Relaxed structures from a DFT study of Al substituting for W at the (103)[010] symmetric tilt grain boundary in C11b WSi2

They can include metastable forms and reference structures, such as a clean host or a free molecule. Learned potentials proposed many of the starting structures, and made any amorphous part.

A periodic cell (AlSi140W69), relaxed in r2SCAN with the first 15 atoms held:
210
Lattice="8.029 -6.1993 0 8.029 6.1993 0 0 0 28.3494" pbc="T T T"
Si 8.029 -5.702 0
W 6.423 -3.681 0
W 9.635 -3.681 0
Si 4.817 -1.635 0
Si 8.029 -1.635 0
Si 11.241 -1.635 0
Si 3.212 0.497 0
Si 6.423 0.497 0
Si 9.635 0.497 0
Si 12.846 0.497 0
W 4.817 2.518 0
W 8.029 2.518 0
W 11.241 2.518 0
Si 6.423 4.564 0
Si 9.635 4.564 0
Si 8.029 -4.106 2.026
Si 3.212 -2.022 2.023
Si 6.424 -2.022 2.023
Si 9.635 -2.022 2.023
Si 12.846 -2.022 2.023
W 1.605 0.032 2.046
W 4.817 0.032 2.044
W 8.029 0.032 2.047
W 11.24 0.033 2.044
W 14.452 0.033 2.046
Si 3.211 2.094 2.026
Si 6.423 2.094 2.026
Si 9.635 2.094 2.026
Si 12.847 2.094 2.026
Si 8.029 4.178 2.024
Si 3.211 -0.394 4.045
Si 6.423 -0.395 4.044
Si 9.635 -0.395 4.044
Si 12.847 -0.394 4.045
Si 8.029 5.805 4.047
Si 6.424 -4.51 4.059
Si 9.634 -4.51 4.059
W 8.029 -2.451 4.055
W 4.819 -2.45 4.051
W 11.24 -2.45 4.051
Si 4.817 1.689 4.059
Si 8.029 1.69 4.059
Si 11.241 1.689 4.059
W 6.424 3.748 4.053
W 9.635 3.748 4.053
W 8.029 -4.946 6.083
Si 6.424 -2.882 6.059
Si 9.634 -2.882 6.059
Si 1.606 -0.806 6.081
Si 4.819 -0.804 6.077
Si 8.029 -0.801 6.076
Si 11.239 -0.803 6.077
Si 14.452 -0.806 6.08
W 3.208 1.256 6.075
W 6.422 1.254 6.075
W 9.636 1.254 6.075
W 12.85 1.256 6.075
Si 4.814 3.316 6.056
Si 8.029 3.314 6.058
Si 11.244 3.317 6.056
Si 4.824 -3.295 8.098
Si 8.029 -3.301 8.105
Si 11.234 -3.295 8.098
W 3.216 -1.238 8.09
W 6.429 -1.231 8.105
W 9.629 -1.231 8.105
W 12.842 -1.238 8.09
Si 1.605 0.818 8.085
Si 4.81 0.823 8.074
Si 8.029 0.829 8.079
Si 11.247 0.823 8.074
Si 14.452 0.818 8.085
Si 6.415 2.904 8.094
Si 9.643 2.904 8.094
W 8.029 4.943 8.107
Si 8.029 -5.795 10.121
W 6.427 -3.731 10.128
W 9.63 -3.731 10.128
Si 4.819 -1.669 10.104
Si 8.028 -1.69 10.089
Si 11.238 -1.668 10.104
Si 3.207 0.413 10.105
Si 6.372 0.447 10.091
Si 9.685 0.447 10.091
Si 12.85 0.413 10.105
W 4.801 2.476 10.109
W 8.028 2.45 10.13
W 11.256 2.476 10.109
Si 6.411 4.527 10.103
Si 9.646 4.528 10.103
Si 3.216 -2.082 12.148
Si 12.841 -2.082 12.148
W 1.635 -0.024 12.119
W 4.859 -0.013 12.125
Al 8.028 0.005 12.095
W 11.199 -0.013 12.126
W 14.422 -0.024 12.119
Si 3.211 2.035 12.149
Si 12.847 2.036 12.149
Si 6.388 2.077 12.122
Si 9.669 2.077 12.123
Si 8.029 4.131 12.145
Si 8.028 -4.173 12.157
Si 6.392 -2.121 12.181
Si 9.666 -2.121 12.182
Si 6.421 -4.584 14.182
Si 9.637 -4.584 14.182
W 4.804 -2.523 14.179
W 8.029 -2.528 14.169
W 11.255 -2.523 14.179
Si 3.21 -0.482 14.191
Si 6.344 -0.504 14.215
Si 9.714 -0.504 14.215
Si 12.848 -0.482 14.191
Si 4.817 1.629 14.188
Si 11.241 1.63 14.188
Si 8.029 1.67 14.158
W 6.426 3.693 14.167
W 9.632 3.693 14.167
Si 8.029 5.727 14.184
W 8.03 -0.016 16.137
Si 8.029 -4.174 16.203
Si 3.203 -2.084 16.218
Si 6.413 -2.094 16.211
Si 9.645 -2.094 16.211
Si 12.856 -2.084 16.219
W 1.604 -0.027 16.237
W 4.81 -0.031 16.245
W 11.249 -0.03 16.245
W 14.455 -0.027 16.237
Si 3.212 2.024 16.216
Si 6.423 2.034 16.207
Si 9.634 2.034 16.207
Si 12.846 2.024 16.216
Si 8.029 4.115 16.213
Si 8.029 -5.799 18.238
W 6.427 -3.735 18.23
W 9.632 -3.735 18.23
Si 8.029 -1.676 18.24
Si 3.204 0.402 18.242
Si 6.421 0.4 18.229
Si 9.637 0.4 18.229
Si 12.854 0.402 18.242
W 8.029 2.448 18.228
W 4.82 2.456 18.231
W 11.239 2.456 18.231
Si 4.813 -1.683 18.251
Si 11.244 -1.683 18.251
Si 6.424 4.517 18.251
Si 9.634 4.516 18.251
Si 4.817 -3.306 20.247
Si 8.029 -3.305 20.248
Si 11.242 -3.306 20.247
Si 6.425 2.892 20.247
Si 9.634 2.892 20.247
W 3.211 -1.246 20.26
W 6.426 -1.245 20.252
W 9.632 -1.245 20.252
W 12.847 -1.246 20.26
Si 1.605 0.815 20.269
Si 4.819 0.812 20.266
Si 8.029 0.814 20.266
Si 11.239 0.812 20.266
Si 14.453 0.815 20.269
W 8.029 4.954 20.259
W 8.029 -4.95 22.275
Si 6.423 -2.889 22.289
Si 9.635 -2.889 22.289
Si 1.606 -0.811 22.271
Si 4.818 -0.81 22.27
Si 8.029 -0.81 22.269
Si 11.24 -0.81 22.27
Si 14.452 -0.811 22.271
W 3.212 1.249 22.275
W 6.423 1.248 22.274
W 9.634 1.248 22.274
W 12.847 1.249 22.275
Si 4.818 3.31 22.29
Si 8.029 3.309 22.29
Si 11.241 3.309 22.29
Si 6.423 -4.515 24.289
Si 9.635 -4.515 24.289
W 4.818 -2.455 24.298
W 8.029 -2.455 24.298
W 11.24 -2.455 24.298
Si 3.212 -0.399 24.303
Si 6.423 -0.399 24.303
Si 9.635 -0.399 24.302
Si 12.846 -0.399 24.303
Si 4.818 1.685 24.289
Si 8.029 1.685 24.289
Si 11.241 1.685 24.289
W 6.423 3.744 24.299
W 9.635 3.744 24.299
Si 8.029 5.801 24.303
Si 8.029 -4.109 26.321
Si 3.212 -2.025 26.324
Si 6.424 -2.025 26.324
Si 9.635 -2.025 26.324
Si 12.847 -2.025 26.324
W 1.605 0.029 26.307
W 4.817 0.029 26.306
W 8.029 0.029 26.307
W 11.24 0.029 26.306
W 14.452 0.029 26.307
Si 3.212 2.091 26.321
Si 6.423 2.091 26.321
Si 9.635 2.091 26.321
Si 12.847 2.091 26.321
Si 8.029 4.174 26.325

A periodic cell (AlSi140W69), relaxed in r2SCAN with the first 15 atoms held:
210
Lattice="8.029 -6.1993 0 8.029 6.1993 0 0 0 28.3494" pbc="T T T"
Si 8.029 -5.702 0
W 6.423 -3.681 0
W 9.635 -3.681 0
Si 4.817 -1.635 0
Si 8.029 -1.635 0
Si 11.241 -1.635 0
Si 3.212 0.497 0
Si 6.423 0.497 0
Si 9.635 0.497 0
Si 12.846 0.497 0
W 4.817 2.518 0
W 8.029 2.518 0
W 11.241 2.518 0
Si 6.423 4.564 0
Si 9.635 4.564 0
Si 8.029 -4.107 2.025
Si 3.212 -2.024 2.023
Si 6.423 -2.024 2.023
Si 9.635 -2.024 2.023
Si 12.846 -2.024 2.023
W 1.605 0.031 2.04
W 4.817 0.031 2.04
W 8.028 0.031 2.041
W 11.24 0.031 2.04
W 14.452 0.031 2.04
Si 3.212 2.092 2.026
Si 6.423 2.093 2.026
Si 9.634 2.092 2.026
Si 12.846 2.092 2.026
Si 8.029 4.175 2.023
W 4.817 -2.453 4.047
W 8.029 -2.453 4.047
W 11.241 -2.452 4.047
Si 3.211 -0.397 4.043
Si 6.423 -0.396 4.044
Si 9.635 -0.396 4.044
Si 12.846 -0.397 4.043
W 6.423 3.747 4.048
W 9.634 3.747 4.048
Si 8.029 5.803 4.043
Si 6.423 -4.512 4.056
Si 9.635 -4.512 4.056
Si 4.818 1.688 4.058
Si 8.029 1.687 4.058
Si 11.24 1.688 4.057
W 8.029 -4.946 6.069
Si 6.422 -2.886 6.055
Si 9.635 -2.886 6.055
Si 1.606 -0.806 6.077
Si 4.817 -0.806 6.076
Si 8.029 -0.805 6.075
Si 11.241 -0.806 6.076
Si 14.451 -0.806 6.077
W 3.212 1.254 6.067
W 6.423 1.253 6.07
W 9.634 1.253 6.07
W 12.845 1.254 6.067
Si 4.817 3.314 6.058
Si 8.029 3.315 6.058
Si 11.24 3.314 6.058
Si 4.82 -3.301 8.097
Si 8.029 -3.297 8.091
Si 11.237 -3.301 8.097
W 3.212 -1.239 8.088
W 6.423 -1.237 8.084
W 9.635 -1.237 8.084
W 12.846 -1.239 8.088
Si 1.607 0.82 8.079
Si 4.815 0.822 8.078
Si 8.029 0.819 8.08
Si 11.242 0.822 8.078
Si 14.45 0.82 8.079
Si 6.423 2.898 8.101
Si 9.634 2.898 8.101
W 8.029 4.96 8.087
Si 8.029 -5.79 10.105
W 6.423 -3.731 10.104
W 9.634 -3.731 10.104
Si 4.818 -1.673 10.098
Si 8.028 -1.668 10.09
Si 11.239 -1.673 10.098
Si 3.216 0.41 10.113
Si 6.416 0.413 10.107
Si 9.64 0.413 10.107
Si 12.841 0.41 10.113
W 4.816 2.47 10.11
W 8.028 2.458 10.126
W 11.241 2.47 10.11
Si 6.422 4.524 10.101
Si 9.635 4.524 10.101
Si 8.029 -4.184 12.136
Si 3.223 -2.068 12.138
Si 6.412 -2.051 12.11
Si 9.646 -2.051 12.109
Si 12.834 -2.069 12.138
W 1.601 -0.017 12.111
W 4.822 -0.012 12.117
W 8.028 -0.007 12.114
W 11.235 -0.012 12.118
W 14.456 -0.017 12.112
Si 3.214 2.039 12.133
Si 9.649 2.05 12.141
Si 12.843 2.039 12.132
Si 6.407 2.05 12.141
Si 8.028 4.126 12.146
Si 6.378 -4.642 14.175
Si 9.68 -4.642 14.175
Al 8.029 -2.591 14.175
W 4.866 -2.5 14.175
W 11.191 -2.499 14.175
Si 3.213 -0.46 14.175
Si 6.485 -0.479 14.175
Si 9.573 -0.479 14.175
Si 12.844 -0.46 14.175
Si 4.81 1.628 14.175
Si 11.246 1.628 14.175
Si 8.028 1.656 14.175
W 6.401 3.706 14.175
W 9.655 3.707 14.175
Si 8.028 5.734 14.175
Si 8.029 -4.184 16.214
Si 3.223 -2.068 16.212
Si 6.412 -2.05 16.241
Si 9.646 -2.05 16.241
Si 12.834 -2.068 16.213
W 1.601 -0.017 16.239
W 4.822 -0.012 16.232
W 8.029 -0.006 16.235
W 11.236 -0.012 16.232
W 14.456 -0.017 16.238
Si 3.214 2.039 16.218
Si 12.843 2.039 16.218
Si 6.408 2.05 16.209
Si 9.65 2.05 16.209
Si 8.029 4.126 16.204
Si 8.029 -5.79 18.245
W 6.424 -3.731 18.246
W 9.635 -3.731 18.246
Si 3.216 0.41 18.237
Si 6.417 0.413 18.243
Si 9.641 0.413 18.243
Si 12.842 0.41 18.237
W 4.816 2.47 18.24
W 8.029 2.458 18.224
W 11.242 2.47 18.24
Si 6.422 4.524 18.248
Si 9.635 4.524 18.248
Si 4.818 -1.673 18.252
Si 8.029 -1.668 18.26
Si 11.239 -1.673 18.252
Si 6.423 2.899 20.249
Si 9.635 2.899 20.249
Si 4.821 -3.301 20.253
Si 8.029 -3.296 20.259
Si 11.238 -3.301 20.253
W 3.212 -1.239 20.262
W 6.423 -1.237 20.266
W 9.635 -1.237 20.266
W 12.846 -1.239 20.262
Si 1.607 0.82 20.271
Si 4.815 0.822 20.272
Si 8.029 0.82 20.27
Si 11.242 0.822 20.272
Si 14.45 0.82 20.271
W 8.029 4.96 20.262
W 8.029 -4.946 22.281
Si 6.422 -2.885 22.295
Si 9.636 -2.885 22.295
Si 1.606 -0.806 22.273
Si 4.817 -0.805 22.274
Si 8.029 -0.805 22.275
Si 11.241 -0.805 22.274
Si 14.452 -0.806 22.273
W 3.212 1.254 22.283
W 6.423 1.254 22.279
W 9.635 1.254 22.279
W 12.846 1.254 22.283
Si 4.817 3.314 22.292
Si 8.029 3.315 22.292
Si 11.241 3.314 22.292
Si 6.423 -4.512 24.293
Si 9.635 -4.512 24.293
W 4.817 -2.452 24.303
W 8.029 -2.453 24.302
W 11.241 -2.452 24.303
Si 3.212 -0.397 24.306
Si 6.423 -0.396 24.306
Si 9.635 -0.396 24.306
Si 12.847 -0.397 24.306
Si 4.818 1.688 24.292
Si 8.029 1.688 24.292
Si 11.24 1.688 24.292
W 6.424 3.747 24.302
W 9.634 3.747 24.302
Si 8.029 5.803 24.306
Si 8.029 -4.107 26.324
Si 3.212 -2.024 26.326
Si 6.423 -2.024 26.327
Si 9.635 -2.024 26.327
Si 12.847 -2.024 26.326
W 1.605 0.031 26.31
W 4.817 0.032 26.309
W 8.029 0.031 26.309
W 11.24 0.031 26.309
W 14.452 0.031 26.31
Si 3.212 2.092 26.324
Si 6.423 2.093 26.323
Si 9.635 2.092 26.323
Si 12.847 2.092 26.323
Si 8.029 4.175 26.326

A slab (AlSi140W69), relaxed in r2SCAN with the first 15 atoms held:
210
Lattice="8.029 -6.1993 0 8.029 6.1993 0 0 0 39.41" pbc="T T F"
Si 8.028 -5.709 20.717
W 6.422 -3.69 20.716
W 9.634 -3.69 20.716
Si 4.816 -1.646 20.717
Si 8.028 -1.646 20.717
Si 11.24 -1.646 20.717
Si 3.211 0.49 20.717
Si 6.422 0.49 20.717
Si 9.634 0.49 20.717
Si 12.845 0.49 20.717
W 4.816 2.509 20.716
W 8.028 2.509 20.716
W 11.24 2.509 20.716
Si 6.422 4.553 20.717
Si 9.634 4.553 20.717
Si 3.217 -0.508 6.494
Si 6.428 -0.508 6.494
Si 9.64 -0.508 6.494
Si 12.851 -0.508 6.494
Si 8.034 5.691 6.494
Si 6.42 -4.494 6.585
Si 9.632 -4.494 6.585
Si 4.815 1.706 6.585
Si 8.026 1.706 6.585
Si 11.238 1.706 6.585
W 4.821 -2.532 6.667
W 8.033 -2.532 6.667
W 11.245 -2.532 6.667
W 6.427 3.668 6.667
W 9.639 3.668 6.667
W 1.607 -0.01 8.549
W 4.819 -0.01 8.549
W 8.03 -0.01 8.549
W 11.242 -0.01 8.549
W 14.453 -0.01 8.549
Si 8.031 -4.152 8.562
Si 3.214 -2.097 8.56
Si 6.426 -2.097 8.56
Si 9.637 -2.097 8.56
Si 12.849 -2.097 8.56
Si 3.214 2.048 8.562
Si 6.425 2.048 8.562
Si 9.637 2.048 8.562
Si 12.848 2.048 8.562
Si 8.031 4.103 8.56
Si 8.031 -5.789 10.57
W 6.425 -3.729 10.617
W 9.636 -3.729 10.617
Si 4.819 -1.666 10.594
Si 8.031 -1.666 10.594
Si 11.242 -1.666 10.594
Si 3.213 0.411 10.57
Si 6.425 0.411 10.57
Si 9.636 0.411 10.57
Si 12.848 0.411 10.57
W 4.819 2.47 10.617
W 8.03 2.47 10.617
W 11.242 2.47 10.617
Si 6.425 4.534 10.594
Si 9.636 4.534 10.594
Si 4.819 -3.307 12.606
Si 8.03 -3.307 12.606
Si 11.242 -3.307 12.606
W 3.213 -1.244 12.619
W 6.425 -1.244 12.619
W 9.636 -1.244 12.619
W 12.848 -1.244 12.619
Si 1.607 0.815 12.619
Si 4.819 0.815 12.619
Si 8.03 0.815 12.619
Si 11.242 0.815 12.619
Si 14.453 0.815 12.619
Si 6.425 2.893 12.606
Si 9.636 2.893 12.606
W 8.03 4.956 12.619
W 8.03 -4.953 14.644
Si 6.424 -2.892 14.649
Si 9.636 -2.892 14.649
Si 1.607 -0.812 14.627
Si 4.819 -0.812 14.627
Si 8.03 -0.812 14.627
Si 11.242 -0.812 14.627
Si 14.453 -0.812 14.627
W 3.213 1.247 14.644
W 6.424 1.247 14.644
W 9.636 1.247 14.644
W 12.848 1.247 14.644
Si 4.819 3.307 14.649
Si 8.03 3.307 14.649
Si 11.242 3.307 14.649
Si 6.424 -4.522 16.651
Si 9.636 -4.522 16.651
W 4.818 -2.46 16.666
W 8.03 -2.46 16.666
W 11.241 -2.46 16.666
Si 3.213 -0.406 16.666
Si 6.424 -0.406 16.666
Si 9.636 -0.406 16.666
Si 12.847 -0.406 16.666
Si 4.818 1.678 16.651
Si 8.03 1.678 16.651
Si 11.242 1.678 16.651
W 6.424 3.739 16.666
W 9.636 3.739 16.666
Si 8.03 5.794 16.666
Si 8.03 -4.115 18.687
Si 3.213 -2.034 18.689
Si 6.424 -2.034 18.689
Si 9.636 -2.034 18.689
Si 12.847 -2.034 18.689
W 1.607 0.023 18.678
W 4.819 0.023 18.677
W 8.03 0.023 18.678
W 11.242 0.023 18.677
W 14.453 0.023 18.678
Si 3.212 2.084 18.687
Si 6.424 2.084 18.687
Si 9.636 2.084 18.687
Si 12.847 2.084 18.687
Si 8.03 4.166 18.689
Si 8.027 -4.115 22.747
Si 3.209 -2.034 22.745
Si 6.421 -2.034 22.744
Si 9.632 -2.033 22.744
Si 12.844 -2.034 22.745
Si 3.209 2.084 22.747
Si 6.421 2.084 22.747
Si 9.633 2.084 22.747
Si 12.844 2.085 22.747
Si 8.026 4.165 22.745
W 1.601 0.024 22.756
W 4.813 0.023 22.755
W 8.025 0.023 22.758
W 11.236 0.023 22.755
W 14.449 0.023 22.757
Si 6.421 -4.52 24.782
Si 9.632 -4.52 24.782
W 4.816 -2.459 24.767
W 8.026 -2.458 24.768
W 11.237 -2.459 24.766
Si 3.209 -0.404 24.767
Si 6.42 -0.403 24.767
Si 9.633 -0.404 24.767
Si 12.845 -0.404 24.767
Si 4.816 1.681 24.784
Si 8.027 1.681 24.785
Si 11.237 1.68 24.784
W 6.421 3.739 24.767
W 9.632 3.739 24.767
Si 8.027 5.795 24.767
W 8.026 -4.95 26.793
Si 6.422 -2.891 26.787
Si 9.631 -2.891 26.787
Si 1.603 -0.818 26.809
Si 4.815 -0.811 26.803
Si 8.026 -0.81 26.803
Si 11.238 -0.811 26.803
Si 14.45 -0.818 26.809
W 6.422 1.248 26.798
W 9.631 1.247 26.798
W 3.209 1.25 26.788
W 12.844 1.25 26.789
Si 4.814 3.308 26.788
Si 8.027 3.307 26.79
Si 11.239 3.308 26.788
Si 4.815 -3.29 28.831
Si 8.026 -3.306 28.834
Si 11.238 -3.29 28.83
W 3.215 -1.239 28.792
W 6.429 -1.225 28.809
W 9.624 -1.225 28.81
W 12.838 -1.239 28.793
Si 1.607 0.823 28.811
Si 4.803 0.826 28.809
Si 8.027 0.823 28.826
Si 11.25 0.826 28.809
Si 14.447 0.823 28.812
Si 6.422 2.897 28.848
Si 9.631 2.896 28.849
W 8.027 4.941 28.803
Si 8.026 -5.789 30.831
W 6.427 -3.723 30.833
W 9.627 -3.723 30.833
Si 8.027 -1.714 30.835
Si 6.371 0.431 30.816
Si 9.682 0.43 30.815
Si 6.41 4.559 30.842
Si 9.644 4.559 30.842
Si 4.841 -1.673 30.86
Si 11.212 -1.673 30.859
Si 3.22 0.395 30.85
Si 12.834 0.395 30.852
W 8.027 2.446 30.945
W 4.817 2.48 30.854
W 11.236 2.48 30.855
W 1.578 -0.007 32.725
W 14.476 -0.006 32.725
W 4.879 -0.041 32.761
Al 8.027 0.028 32.755
W 11.174 -0.042 32.762
Si 8.027 4.221 32.808
Si 8.026 -4.049 32.936
Si 3.13 -1.952 32.861
Si 12.918 -1.952 32.86
Si 6.116 -2.271 33.007
Si 9.932 -2.269 33.003
Si 3.222 1.906 32.952
Si 12.832 1.905 32.956
Si 6.232 2.119 32.983
Si 9.822 2.118 32.985
